Relaxed surfaces of GaReW3 (P4/nmm)

Miller indices refer to the conventional cell with roughly a = 3.2 Å, c = 15.4 Å. A slab's termination, or an adsorbate's site, needn't be the most stable one. Unless it was free, the lattice is the bulk crystal's, which may come from another functional.

A (001) slab (2 Ga, 2 Re and 6 W atoms), relaxed in r2SCAN:
10
Lattice="3.1693 0 0 0 3.1693 0 0 0 28.5401" pbc="T T F"
Ga 2.377 2.377 7.413
Re 0.792 0.792 8.793
W 2.377 2.377 10.296
W 0.792 0.792 11.917
W 2.377 2.377 13.455
W 0.792 0.792 15.085
W 2.377 2.377 16.623
W 0.792 0.792 18.244
Re 2.377 2.377 19.747
Ga 0.792 0.792 21.127
